Relaxed point defects in Cs2GeSb2 (Ibam)

Each is one defect in a periodic cell, named by the atoms that it adds and removes. Nearby atoms may have rearranged, and its site needn't be the most stable one. Unless it was free, the lattice is the bulk crystal's, which may come from another functional.

One Sb vacancy (Cs20Ge10Sb19, charge +3), relaxed in r2SCAN:
49
Lattice="-4.0248 7.7167 10.812 4.0248 7.7167 -10.812 -12.0744 7.7167 -3.604" pbc="T T T"
Ge -8.271 15.651 -12.327
Cs -1.371 9.891 -10.794
Sb -9.338 13.852 -10.831
Cs -5.323 13.209 -10.679
Ge -8.017 15.32 -8.96
Cs -2.643 13.239 -7.256
Sb -2.766 9.225 -7.206
Cs -6.627 9.871 -7.224
Sb -6.713 13.864 -7.181
Sb -9.288 16.904 -7.226
Cs -10.739 13.302 -7.138
Cs 1.136 9.922 -6.987
Ge -4.039 7.71 -5.401
Ge -8.011 15.398 -5.403
Sb -2.723 6.217 -3.59
Sb -5.356 9.203 -3.598
Cs -1.461 9.846 -3.572
Cs -9.289 9.97 -3.599
Cs -5.4 13.248 -3.584
Sb -1.257 13.844 -3.579
Sb -9.302 13.892 -3.611
Sb -6.796 16.971 -3.627
Cs -10.74 17.433 -3.629
Ge -4.032 7.734 -1.795
Ge -8.024 15.435 -1.81
Cs -13.366 17.515 -0.08
Sb -1.013 1.557 -0.007
Cs -1.377 5.574 -0.028
Sb -5.318 6.216 0.005
Sb -2.754 9.261 0.012
Cs -6.629 9.928 0.006
Cs -10.641 13.316 -0.035
Cs -2.734 13.361 0.008
Sb -6.735 13.93 -0.007
Sb -9.307 16.96 -0.025
Sb -10.88 9.289 0.085
Ge -4.001 7.699 1.794
Ge -8.05 15.429 1.793
Cs -13.336 13.203 3.436
Sb -2.683 6.141 3.552
Sb -5.237 9.192 3.649
Cs -9.373 9.871 3.641
Cs -5.463 13.243 3.618
Sb -9.342 13.909 3.6
Ge -3.966 7.589 5.356
Cs -6.852 9.984 7.022
Sb -2.791 9.27 7.122
Cs -10.534 13.204 7.206
Ge -4.209 7.923 8.732

One Sb vacancy (Cs20Ge10Sb19, charge +1), relaxed in r2SCAN:
49
Lattice="-4.0248 7.7167 10.812 4.0248 7.7167 -10.812 -12.0744 7.7167 -3.604" pbc="T T T"
Ge -8.035 15.46 -12.738
Cs -1.395 9.913 -10.803
Cs -5.385 13.247 -10.75
Ge -8.015 15.341 -9.108
Sb 2.727 6.176 -7.324
Cs 1.309 9.854 -7.253
Sb -9.273 16.911 -7.307
Sb -2.765 9.226 -7.217
Cs -6.682 9.881 -7.203
Cs -10.68 13.259 -7.234
Cs -2.605 13.253 -7.16
Sb -6.723 13.906 -7.239
Ge -8.021 15.424 -5.451
Ge -4.039 7.723 -5.399
Sb -2.717 6.233 -3.588
Sb -5.361 9.22 -3.597
Cs -9.46 9.908 -3.599
Cs -1.415 9.903 -3.629
Cs -5.393 13.277 -3.595
Sb -9.3 13.894 -3.645
Sb -6.791 16.979 -3.643
Cs -10.747 17.466 -3.635
Sb -1.29 13.884 -3.478
Ge -4.024 7.754 -1.784
Ge -8.042 15.442 -1.832
Sb -10.831 9.242 -0.067
Sb -1.336 1.621 -0.004
Cs -1.402 5.567 -0.01
Sb -5.332 6.257 0.032
Sb -2.744 9.268 0.034
Cs -6.647 9.934 -0.005
Cs -10.67 13.262 -0.033
Cs -2.655 13.35 0.009
Sb -6.75 13.942 -0.019
Sb -9.341 16.953 -0.036
Cs -13.434 17.587 0.059
Ge -4.001 7.727 1.849
Ge -8.066 15.437 1.784
Cs -13.449 13.227 3.53
Sb -2.702 6.183 3.63
Cs -9.367 9.865 3.569
Cs -5.429 13.255 3.608
Sb -9.352 13.925 3.602
Sb -5.245 9.2 3.721
Ge -3.991 7.619 5.504
Cs -6.725 9.876 7.232
Cs -10.541 13.221 7.222
Sb -2.784 9.225 7.289
Ge -3.994 7.722 9.162

One Sb vacancy (Cs20Ge10Sb19, charge -1), relaxed in r2SCAN:
49
Lattice="-4.0248 7.7167 10.812 4.0248 7.7167 -10.812 -12.0744 7.7167 -3.604" pbc="T T T"
Ge -7.85 15.313 -12.703
Cs -1.313 9.865 -10.799
Sb -9.391 13.95 -10.792
Cs -5.454 13.309 -10.712
Ge -8.075 15.443 -9.017
Cs 1.474 9.887 -7.265
Sb -2.751 9.249 -7.227
Cs -6.715 9.89 -7.217
Cs -10.661 13.224 -7.234
Cs -2.632 13.264 -7.176
Sb -6.761 13.934 -7.182
Sb -9.39 16.938 -7.164
Ge -4.032 7.737 -5.422
Ge -8.063 15.434 -5.396
Cs -1.405 9.93 -3.664
Sb -2.717 6.236 -3.623
Sb -5.369 9.217 -3.619
Cs -9.568 9.828 -3.602
Cs -5.369 13.306 -3.592
Sb -9.306 13.887 -3.579
Sb -1.335 13.929 -3.627
Sb -6.798 16.973 -3.59
Cs -10.749 17.475 -3.585
Ge -4.017 7.74 -1.819
Ge -8.041 15.431 -1.782
Sb -1.264 1.471 -0.006
Cs -1.412 5.477 -0.001
Sb -5.315 6.215 -0.033
Sb -2.724 9.252 -0.022
Cs -6.694 9.889 -0.016
Cs -10.691 13.246 0
Cs -2.536 13.345 -0.002
Sb -6.747 13.918 0.02
Sb -9.34 16.963 -0.004
Sb -10.787 9.278 0.069
Ge -4.037 7.738 1.781
Ge -8.058 15.441 1.8
Cs -13.525 13.27 3.521
Sb -2.744 6.234 3.573
Sb -5.374 9.215 3.565
Cs -9.451 9.885 3.586
Cs -5.373 13.278 3.608
Sb -9.35 13.926 3.604
Cs -1.469 9.932 3.657
Ge -4.047 7.725 5.418
Sb -2.715 9.244 7.161
Cs -6.566 9.868 7.246
Cs -10.571 13.222 7.206
Ge -3.827 7.577 9.109

One Sb vacancy (Cs20Ge10Sb19, charge +2, atomic moments summing to 0.4 μB), relaxed in r2SCAN:
49
Lattice="-4.0248 7.7167 10.812 4.0248 7.7167 -10.812 -12.0744 7.7167 -3.604" pbc="T T T"
Ge -7.938 15.328 -12.517
Cs -1.336 9.869 -10.796
Cs -5.371 13.216 -10.651
Ge -8.07 15.367 -8.984
Cs -2.642 13.231 -7.256
Sb 2.672 6.179 -7.186
Sb -2.752 9.217 -7.201
Cs -6.633 9.893 -7.21
Cs -10.711 13.289 -7.158
Sb -6.742 13.905 -7.188
Sb -9.341 16.92 -7.193
Cs 1.3 9.843 -7.148
Ge -4.034 7.719 -5.391
Ge -8.028 15.416 -5.392
Sb -2.71 6.228 -3.588
Sb -5.355 9.22 -3.594
Cs -1.422 9.871 -3.607
Cs -5.392 13.258 -3.583
Sb -9.278 13.878 -3.588
Sb -1.285 13.925 -3.567
Sb -6.793 16.964 -3.599
Cs -10.736 17.414 -3.582
Cs -9.354 9.913 -3.523
Ge -4.03 7.736 -1.8
Ge -8.015 15.421 -1.78
Cs -1.374 5.546 -0.037
Sb -5.31 6.203 -0.004
Sb -2.751 9.256 0.005
Cs -6.665 9.905 0.019
Cs -10.636 13.281 -0.024
Cs -2.66 13.363 0.046
Sb -6.712 13.911 0.014
Sb -9.313 16.953 -0.006
Sb -1.082 1.529 0.086
Sb -10.88 9.261 0.051
Ge -4.007 7.699 1.789
Ge -8.038 15.424 1.797
Cs -13.393 13.214 3.444
Sb -2.691 6.162 3.562
Sb -5.284 9.176 3.627
Cs -9.444 9.877 3.577
Cs -1.351 9.88 3.554
Cs -5.428 13.255 3.621
Sb -9.341 13.924 3.612
Ge -3.97 7.634 5.359
Cs -6.878 10.037 6.953
Sb -2.755 9.283 7.139
Cs -10.552 13.214 7.218
Ge -4.322 8.074 8.733

One Ge vacancy (Cs20Ge9Sb20, charge -4), relaxed in r2SCAN:
49
Lattice="-4.0248 7.7167 10.812 4.0248 7.7167 -10.812 -12.0744 7.7167 -3.604" pbc="T T T"
Cs -5.822 13.46 -11.105
Cs -1.286 9.902 -10.839
Ge -8.044 15.39 -8.97
Cs 1.789 9.648 -7.526
Cs -2.695 13.311 -7.34
Sb -2.731 9.314 -7.196
Cs -6.761 9.913 -7.154
Sb -6.687 13.926 -7.073
Sb -9.387 16.823 -7.098
Cs -10.66 13.09 -6.9
Sb 2.508 5.972 -6.754
Ge -4.027 7.791 -5.402
Ge -8.045 15.383 -5.302
Sb -10.563 21.405 -4.055
Cs -1.283 9.911 -3.658
Sb -1.353 13.912 -3.74
Sb -2.755 6.238 -3.635
Sb -5.32 9.322 -3.614
Cs -10.658 17.611 -3.618
Cs -5.344 13.315 -3.465
Sb -6.78 16.954 -3.498
Sb -9.306 13.862 -3.45
Cs -9.837 9.638 -3.285
Ge -4.039 7.771 -1.85
Ge -8.043 15.439 -1.697
Sb -1.485 1.688 -0.443
Cs -1.431 5.511 -0.073
Sb -5.371 6.241 -0.099
Sb -2.742 9.28 -0.058
Cs -6.766 9.905 0.022
Cs -10.647 13.228 0.07
Sb -6.704 13.951 0.101
Sb -9.337 16.997 0.058
Cs -2.22 13.459 0.3
Sb -10.587 9.425 0.45
Ge -4.032 7.724 1.702
Ge -8.034 15.485 1.849
Cs -13.478 13.094 3.289
Sb -2.757 6.153 3.453
Sb -5.293 9.233 3.507
Cs -1.422 9.909 3.625
Cs -5.302 13.346 3.647
Sb -9.309 13.952 3.637
Cs -9.451 9.91 3.885
Ge -4.02 7.666 5.31
Cs -6.646 9.905 6.929
Sb -2.676 9.113 7.098
Cs -10.791 13.344 7.168
Ge -4.027 7.669 8.96

One Ge vacancy (Cs20Ge9Sb20, charge -3, atomic moments summing to 0.4 μB), relaxed in r2SCAN:
49
Lattice="-4.0248 7.7167 10.812 4.0248 7.7167 -10.812 -12.0744 7.7167 -3.604" pbc="T T T"
Cs -5.721 13.43 -11.047
Cs -1.295 9.905 -10.836
Sb -9.494 13.723 -10.439
Ge -8.046 15.392 -8.956
Cs 1.688 9.676 -7.475
Cs -2.69 13.313 -7.332
Sb -2.724 9.304 -7.198
Cs -6.737 9.912 -7.166
Sb -6.685 13.935 -7.085
Sb -9.405 16.821 -7.105
Cs -10.644 13.097 -6.946
Ge -4.026 7.785 -5.405
Ge -8.045 15.389 -5.31
Sb -10.633 21.43 -3.974
Sb -1.352 13.922 -3.727
Sb -2.764 6.234 -3.63
Sb -5.323 9.31 -3.614
Cs -1.306 9.911 -3.646
Cs -10.676 17.589 -3.604
Cs -5.348 13.316 -3.474
Sb -9.3 13.863 -3.466
Sb -6.779 16.954 -3.511
Cs -9.737 9.664 -3.34
Ge -4.041 7.769 -1.844
Ge -8.042 15.44 -1.707
Sb -1.421 1.655 -0.367
Cs -1.417 5.532 -0.069
Sb -5.367 6.24 -0.09
Sb -2.747 9.282 -0.052
Cs -6.757 9.907 0.022
Cs -10.661 13.25 0.063
Sb -6.71 13.952 0.093
Sb -9.332 16.998 0.053
Cs -2.325 13.425 0.244
Sb -10.656 9.389 0.371
Ge -4.034 7.727 1.71
Ge -8.033 15.485 1.844
Cs -13.493 13.101 3.339
Sb -2.762 6.155 3.466
Sb -5.287 9.241 3.52
Cs -1.4 9.884 3.611
Sb -9.308 13.95 3.63
Cs -5.315 13.341 3.652
Cs -9.458 9.914 3.839
Ge -4.019 7.672 5.314
Cs -6.637 9.908 6.978
Sb -2.662 9.109 7.107
Cs -10.781 13.339 7.164
Ge -4.024 7.668 8.954

One interstitial Sb atom (Cs20Ge10Sb21, charge +1), relaxed in r2SCAN:
51
Lattice="-4.0248 7.7167 10.812 4.0248 7.7167 -10.812 -12.0744 7.7167 -3.604" pbc="T T T"
Ge -8.072 15.43 -12.634
Cs -1.472 9.834 -10.798
Cs -5.538 13.094 -10.739
Ge -8.048 15.453 -9.016
Sb -2.871 9.302 -7.268
Cs -10.557 13.09 -7.288
Sb 2.549 6.412 -7.206
Cs 1.493 10.097 -7.242
Cs -2.513 13.367 -7.221
Sb -6.57 14.136 -7.217
Sb -9.444 16.803 -7.201
Cs -6.596 10.373 -6.772
Ge -4.169 7.839 -5.401
Ge -8.023 15.433 -5.391
Sb -2.795 6.215 -3.707
Cs -1.394 9.877 -3.703
Sb -9.25 13.751 -3.714
Sb -1.167 13.898 -3.697
Cs -10.765 17.405 -3.678
Cs -5.322 13.311 -3.566
Sb -5.327 9.286 -3.474
Cs -9.357 9.69 -3.541
Sb -6.829 16.922 -3.504
Sb -10.873 21.465 -3.501
Cs -6.681 5.554 -3.444
Ge -4.023 7.676 -1.809
Ge -8.175 15.298 -1.799
Cs -10.609 12.826 -0.391
Cs -1.364 5.55 -0.169
Sb -1.22 1.484 -0.103
Sb -2.725 9.281 -0.138
Sb -10.673 9.085 -0.016
Cs -2.72 13.306 -0.045
Sb -9.83 16.655 -0.022
Sb -5.239 6.218 0.1
Cs -6.649 9.875 0.09
Sb -6.879 13.903 0.09
Ge -3.873 7.84 1.798
Sb -12.07 15.485 1.787
Ge -8.255 15.465 1.81
Cs -1.455 10.385 3.164
Sb -2.214 6.547 3.59
Cs -9.543 10.103 3.627
Cs -5.535 13.368 3.613
Sb -9.853 14.273 3.616
Sb -14.32 16.655 3.618
Sb -5.174 9.3 3.662
Cs -13.531 12.83 3.981
Ge -3.815 7.742 5.395
Cs -6.569 9.838 7.182
Ge -3.898 7.581 9

One interstitial Sb atom (Cs20Ge10Sb21, charge -1), loosely relaxed in r2SCAN:
51
Lattice="-4.0248 7.7167 10.812 4.0248 7.7167 -10.812 -12.0744 7.7167 -3.604" pbc="T T T"
Ge -8.058 15.43 -12.623
Cs -1.438 9.971 -10.832
Cs -5.407 13.302 -10.85
Sb -9.318 13.896 -10.815
Ge -8.049 15.456 -9.039
Cs 1.346 9.862 -7.211
Cs -6.659 9.992 -7.194
Cs -10.692 13.261 -7.209
Cs -2.688 13.323 -7.198
Sb -6.79 13.911 -7.233
Sb -9.383 16.935 -7.236
Sb -2.627 9.461 -7.095
Ge -3.939 7.765 -5.472
Ge -8.072 15.42 -5.415
Cs -10.686 17.652 -3.698
Sb -2.666 6.234 -3.61
Sb -5.395 9.101 -3.647
Cs -9.461 9.871 -3.611
Cs -5.502 13.116 -3.639
Sb -9.411 13.949 -3.633
Sb -1.313 13.906 -3.604
Sb -6.705 16.817 -3.572
Sb -10.802 21.637 -3.635
Cs -1.405 9.948 -3.507
Ge -4.016 7.691 -1.822
Ge -8.157 15.465 -1.748
Cs -10.963 13.409 -0.299
Cs -6.609 9.73 -0.193
Cs -1.416 5.531 -0.053
Sb -9.494 17.137 -0.108
Sb -1.321 1.497 -0.015
Sb -5.308 6.181 -0.009
Sb -2.702 9.202 0.002
Sb -10.813 9.273 -0.044
Cs -2.654 13.252 0.018
Sb -6.631 13.975 0.03
Sb -8.111 12.331 1.744
Ge -4.055 7.729 1.799
Ge -8.052 15.763 1.801
Sb -9.494 14.019 3.525
Sb -2.82 6.179 3.596
Sb -5.315 9.262 3.615
Cs -1.388 9.863 3.596
Cs -13.458 13.268 3.561
Cs -9.501 9.74 3.762
Cs -5.241 13.402 3.814
Ge -4.053 7.72 5.405
Sb -2.729 9.236 7.2
Cs -6.666 9.874 7.192
Cs -10.604 13.119 7.202
Ge -4.044 7.716 8.988

One interstitial Sb atom (Cs20Ge10Sb21, charge +2, atomic moments summing to 0.4 μB), relaxed in r2SCAN:
51
Lattice="-4.0248 7.7167 10.812 4.0248 7.7167 -10.812 -12.0744 7.7167 -3.604" pbc="T T T"
Ge -8.083 15.437 -12.63
Cs -1.459 9.839 -10.787
Cs -5.582 13.067 -10.718
Ge -8.08 15.445 -9.017
Sb -2.956 9.31 -7.257
Cs 1.502 10.109 -7.259
Cs -10.595 13.079 -7.315
Sb 2.519 6.42 -7.22
Cs -2.603 13.417 -7.215
Sb -6.62 14.124 -7.205
Sb -9.494 16.784 -7.208
Cs -6.655 10.365 -6.749
Ge -4.254 7.841 -5.397
Ge -8.068 15.432 -5.39
Sb -2.922 6.17 -3.753
Cs -1.426 9.846 -3.738
Sb -9.283 13.754 -3.702
Sb -1.195 13.905 -3.704
Cs -10.784 17.426 -3.699
Cs -5.356 13.304 -3.557
Cs -9.387 9.708 -3.519
Sb -6.874 16.922 -3.494
Sb -10.898 21.476 -3.509
Cs -6.792 5.559 -3.414
Sb -5.377 9.262 -3.445
Ge -4.04 7.643 -1.803
Ge -8.199 15.292 -1.807
Cs -10.569 12.805 -0.329
Cs -1.289 5.564 -0.188
Sb -2.714 9.277 -0.168
Sb -1.217 1.489 -0.119
Cs -2.746 13.315 -0.056
Sb -10.671 9.066 -0.005
Sb -9.829 16.68 -0.031
Cs -6.667 9.836 0.118
Sb -6.893 13.921 0.089
Sb -5.149 6.166 0.153
Ge -3.825 7.852 1.786
Sb -12.1 15.539 1.783
Ge -8.274 15.469 1.796
Cs -1.441 10.392 3.14
Sb -2.212 6.515 3.641
Sb -5.124 9.307 3.65
Cs -9.594 10.089 3.643
Cs -5.508 13.407 3.598
Sb -9.881 14.22 3.565
Sb -14.37 16.689 3.631
Cs -13.6 12.823 3.938
Ge -3.836 7.747 5.412
Cs -6.633 9.835 7.169
Ge -3.925 7.575 9.002

One interstitial Cs atom (Cs21Ge10Sb20, charge +1), relaxed in r2SCAN:
51
Lattice="-4.0248 7.7167 10.812 4.0248 7.7167 -10.812 -12.0744 7.7167 -3.604" pbc="T T T"
Ge -8.073 15.457 -12.614
Cs -1.336 9.91 -10.807
Cs -5.418 13.254 -10.816
Sb -9.386 13.992 -10.81
Ge -8.045 15.445 -9.015
Sb -2.672 9.201 -7.21
Cs 1.403 9.909 -7.219
Cs -10.676 13.258 -7.207
Cs -2.644 13.253 -7.235
Sb -6.707 13.989 -7.22
Sb -9.375 16.891 -7.205
Cs -6.338 10.222 -6.938
Ge -3.995 7.721 -5.39
Ge -8.016 15.45 -5.412
Sb -2.721 6.191 -3.604
Sb -5.306 9.219 -3.579
Cs -9.397 9.797 -3.648
Cs -1.397 9.875 -3.613
Cs -5.364 13.323 -3.569
Sb -9.27 13.893 -3.645
Sb -1.34 13.948 -3.614
Sb -6.766 16.984 -3.609
Cs -10.722 17.516 -3.569
Sb -10.847 21.608 -3.565
Ge -4.023 7.686 -1.809
Ge -8.006 15.432 -1.824
Cs -10.345 12.93 -0.305
Sb -1.271 1.551 -0.009
Cs -1.365 5.56 -0.016
Sb -5.322 6.19 -0.012
Sb -10.741 9.182 -0.009
Sb -2.739 9.214 -0.038
Cs -6.644 9.873 -0.004
Cs -2.677 13.319 -0.045
Sb -6.689 13.96 0.006
Sb -9.263 16.985 -0.03
Ge -4.056 7.72 1.775
Cs -12.071 15.421 1.775
Ge -8.032 15.439 1.802
Cs -1.737 10.236 3.326
Sb -2.807 6.172 3.569
Sb -5.379 9.195 3.599
Cs -9.445 9.914 3.607
Cs -5.411 13.26 3.624
Sb -9.283 13.898 3.628
Cs -13.77 12.946 3.911
Ge -4.037 7.719 5.4
Sb -2.792 9.262 7.228
Cs -6.699 9.908 7.191
Cs -10.702 13.275 7.219
Ge -4.055 7.71 9.023

One interstitial Ge atom (Cs20Ge11Sb20, charge +2), relaxed in r2SCAN:
51
Lattice="-4.0248 7.7167 10.812 4.0248 7.7167 -10.812 -12.0744 7.7167 -3.604" pbc="T T T"
Ge -8.017 15.448 -12.638
Cs -1.457 9.845 -10.787
Cs -5.518 13.084 -10.709
Ge -8.045 15.446 -9.02
Sb -2.978 9.262 -7.251
Cs 1.543 10.085 -7.274
Cs -10.574 13.086 -7.32
Sb 2.594 6.392 -7.243
Cs -2.554 13.387 -7.185
Sb -6.616 14.123 -7.178
Sb -9.484 16.787 -7.222
Cs -6.605 10.338 -6.858
Ge -4.312 7.813 -5.413
Ge -8.076 15.453 -5.377
Sb -2.959 6.153 -3.787
Cs -1.419 9.833 -3.753
Sb -9.309 13.791 -3.688
Sb -1.126 13.942 -3.682
Cs -10.785 17.478 -3.69
Sb -5.37 9.276 -3.456
Cs -9.338 9.765 -3.525
Cs -5.368 13.329 -3.545
Sb -6.902 16.955 -3.474
Sb -10.814 21.512 -3.527
Cs -6.794 5.559 -3.446
Ge -4.027 7.642 -1.811
Ge -8.256 15.341 -1.791
Cs -10.554 12.836 -0.274
Cs -1.25 5.555 -0.171
Sb -2.684 9.264 -0.159
Sb -1.143 1.506 -0.131
Cs -2.678 13.32 -0.063
Sb -10.627 9.079 0.003
Sb -9.91 16.712 0.042
Cs -6.625 9.828 0.141
Sb -6.925 13.947 0.071
Sb -5.081 6.153 0.172
Ge -3.733 7.808 1.808
Ge -12.069 15.527 1.801
Ge -8.31 15.461 1.787
Cs -1.443 10.336 3.257
Sb -9.957 14.179 3.487
Sb -5.063 9.261 3.644
Cs -5.491 13.39 3.575
Sb -14.231 16.717 3.557
Sb -2.114 6.458 3.718
Cs -9.591 10.093 3.659
Cs -13.592 12.837 3.863
Ge -3.757 7.742 5.419
Cs -6.588 9.85 7.169
Ge -3.816 7.622 8.987

One interstitial Ge atom (Cs20Ge11Sb20, charge +1, atomic moments summing to 0.4 μB), relaxed in r2SCAN:
51
Lattice="-4.0248 7.7167 10.812 4.0248 7.7167 -10.812 -12.0744 7.7167 -3.604" pbc="T T T"
Ge -8.031 15.441 -12.639
Cs -1.479 9.843 -10.79
Cs -5.531 13.07 -10.717
Ge -8.044 15.445 -9.013
Sb -2.946 9.277 -7.266
Cs 1.541 10.102 -7.274
Cs -10.56 13.07 -7.31
Sb 2.579 6.403 -7.229
Cs -2.529 13.385 -7.195
Sb -6.597 14.116 -7.19
Sb -9.482 16.79 -7.22
Cs -6.604 10.335 -6.836
Ge -4.271 7.799 -5.425
Ge -8.061 15.444 -5.388
Sb -2.894 6.167 -3.749
Cs -1.421 9.838 -3.743
Sb -9.296 13.798 -3.688
Sb -1.142 13.938 -3.689
Cs -10.775 17.466 -3.675
Sb -5.347 9.266 -3.461
Cs -9.348 9.75 -3.542
Cs -5.372 13.32 -3.542
Sb -6.872 16.941 -3.499
Sb -10.822 21.51 -3.527
Cs -6.756 5.571 -3.449
Ge -4.023 7.644 -1.804
Ge -8.237 15.353 -1.773
Cs -10.569 12.844 -0.292
Cs -1.29 5.567 -0.166
Sb -1.177 1.503 -0.11
Sb -2.7 9.266 -0.149
Cs -2.675 13.312 -0.067
Sb -10.636 9.074 0.001
Sb -9.944 16.672 0.038
Sb -5.152 6.157 0.135
Cs -6.622 9.834 0.132
Sb -6.905 13.942 0.084
Ge -3.777 7.791 1.811
Ge -12.069 15.503 1.797
Ge -8.325 15.46 1.799
Cs -1.449 10.33 3.23
Sb -9.991 14.237 3.521
Cs -5.518 13.391 3.583
Sb -14.198 16.67 3.562
Sb -2.082 6.523 3.681
Sb -5.098 9.269 3.653
Cs -9.587 10.112 3.661
Cs -13.574 12.845 3.882
Ge -3.746 7.742 5.407
Cs -6.564 9.844 7.174
Ge -3.833 7.634 8.977

Sb in place of one Cs atom (Cs19Ge10Sb21, charge -2), loosely relaxed in r2SCAN:
50
Lattice="-4.0248 7.7167 10.812 4.0248 7.7167 -10.812 -12.0744 7.7167 -3.604" pbc="T T T"
Ge -8.016 15.454 -12.46
Cs -1.465 9.933 -10.815
Cs -5.474 13.254 -10.704
Ge -8.108 15.407 -9.015
Cs -2.628 13.221 -7.32
Sb 2.552 6.146 -7.162
Sb -2.707 9.227 -7.217
Sb -6.753 13.922 -7.198
Sb -9.407 16.886 -7.162
Cs 1.403 9.907 -7.137
Cs -10.605 13.131 -7.056
Cs -6.817 9.842 -6.955
Ge -3.978 7.698 -5.401
Ge -8.019 15.426 -5.362
Sb -10.096 9.643 -3.827
Sb -1.443 13.793 -3.674
Sb -2.636 6.179 -3.599
Sb -5.266 9.225 -3.597
Cs -1.362 9.848 -3.617
Cs -5.446 13.209 -3.605
Sb -9.294 13.872 -3.582
Sb -6.636 16.968 -3.602
Cs -10.619 17.558 -3.575
Ge -3.97 7.713 -1.824
Ge -8.021 15.449 -1.799
Cs -6.829 9.871 -0.23
Sb -0.91 1.735 -0.055
Cs -10.609 13.166 -0.088
Cs -1.329 5.644 -0.002
Sb -5.312 6.207 -0.043
Sb -2.752 9.277 0.005
Cs -2.554 13.363 0.017
Sb -6.705 13.944 0.034
Sb -9.41 16.929 0.033
Sb -10.736 9.273 0.11
Ge -4.03 7.715 1.785
Ge -8.058 15.438 1.807
Sb -5.395 9.166 3.549
Cs -13.457 13.259 3.486
Sb -2.698 6.19 3.554
Cs -9.489 9.881 3.597
Cs -5.41 13.223 3.562
Sb -9.337 13.909 3.595
Sb -14.727 16.957 3.629
Cs -1.459 9.898 3.674
Ge -4.061 7.664 5.405
Cs -6.626 9.885 7.104
Cs -10.57 13.268 7.185
Sb -14.335 14.505 7.163
Ge -4.048 7.657 8.828

Sb in place of one Cs atom (Cs19Ge10Sb21, charge -1, atomic moments summing to 0.3 μB), relaxed in r2SCAN:
50
Lattice="-4.0248 7.7167 10.812 4.0248 7.7167 -10.812 -12.0744 7.7167 -3.604" pbc="T T T"
Ge -8.032 15.451 -12.459
Cs -1.442 9.933 -10.814
Cs -5.448 13.257 -10.707
Ge -8.105 15.401 -9.009
Cs -2.643 13.228 -7.311
Sb 2.585 6.148 -7.171
Sb -2.734 9.231 -7.221
Sb -6.751 13.912 -7.202
Sb -9.401 16.897 -7.172
Cs 1.399 9.912 -7.129
Cs -10.615 13.134 -7.058
Cs -6.831 9.842 -6.943
Ge -3.97 7.691 -5.409
Ge -8.028 15.422 -5.391
Sb -10.084 9.661 -3.773
Sb -1.422 13.805 -3.671
Sb -2.653 6.185 -3.598
Sb -5.236 9.215 -3.618
Cs -1.354 9.849 -3.618
Cs -5.438 13.202 -3.616
Sb -9.265 13.889 -3.574
Sb -6.698 16.944 -3.599
Cs -10.646 17.558 -3.582
Ge -3.973 7.715 -1.817
Ge -8.017 15.442 -1.784
Cs -6.854 9.86 -0.279
Cs -10.609 13.171 -0.094
Sb -0.877 1.739 -0.038
Cs -1.334 5.659 0.018
Sb -5.31 6.206 -0.045
Sb -2.771 9.286 0.006
Cs -2.57 13.343 0.001
Sb -6.693 13.944 0.021
Sb -9.375 16.935 0.021
Sb -10.76 9.265 0.09
Ge -4.04 7.717 1.783
Ge -8.052 15.432 1.802
Cs -13.448 13.256 3.488
Sb -2.722 6.191 3.557
Sb -5.383 9.171 3.559
Cs -9.465 9.872 3.594
Cs -5.407 13.227 3.579
Sb -9.327 13.911 3.6
Sb -14.746 16.946 3.616
Cs -1.442 9.878 3.688
Ge -4.066 7.664 5.402
Cs -6.629 9.885 7.09
Cs -10.576 13.272 7.187
Sb -14.356 14.523 7.194
Ge -4.044 7.659 8.839

Cs in place of one Sb atom (Cs21Ge10Sb19, charge +2), relaxed in r2SCAN:
50
Lattice="-4.0248 7.7167 10.812 4.0248 7.7167 -10.812 -12.0744 7.7167 -3.604" pbc="T T T"
Ge -7.629 15.316 -12.489
Cs -1.374 9.911 -10.79
Sb -9.248 13.942 -10.823
Cs -5.266 13.275 -10.499
Ge -8.079 15.469 -8.935
Sb -2.716 9.253 -7.213
Cs 1.416 9.828 -7.212
Cs -6.605 9.938 -7.183
Cs -10.661 13.244 -7.247
Cs -2.584 13.251 -7.231
Sb -6.758 13.953 -7.155
Sb -9.422 16.927 -7.089
Ge -4.013 7.767 -5.397
Ge -8.053 15.419 -5.354
Cs -11.067 20.669 -4.091
Cs -1.403 9.917 -3.668
Cs -6.438 5.548 -3.569
Sb -2.68 6.297 -3.581
Sb -5.336 9.259 -3.601
Cs -5.326 13.319 -3.608
Sb -9.15 13.738 -3.57
Sb -1.248 13.972 -3.594
Sb -6.92 17.054 -3.567
Cs -9.408 9.889 -3.483
Cs -10.917 16.867 -3.495
Ge -4.005 7.806 -1.798
Ge -8.029 15.411 -1.77
Cs -1.409 5.455 -0.073
Cs -10.59 13.254 -0.057
Sb -5.268 6.257 -0.008
Sb -2.776 9.365 0.002
Cs -6.7 9.909 0.039
Sb -9.332 16.951 -0.007
Sb -1.143 1.41 0.098
Sb -6.785 13.919 0.053
Sb -10.8 9.334 0.164
Cs -2.959 13.431 0.16
Ge -3.983 7.764 1.781
Ge -8.061 15.453 1.829
Cs -13.206 13.16 3.134
Sb -2.646 6.195 3.491
Sb -5.252 9.205 3.646
Cs -9.468 9.894 3.629
Cs -1.344 9.959 3.586
Sb -9.322 13.929 3.645
Sb -14.659 16.902 3.553
Cs -5.405 13.286 3.685
Ge -3.889 7.649 5.336
Cs -6.917 10.065 6.938
Ge -4.39 8.213 8.678
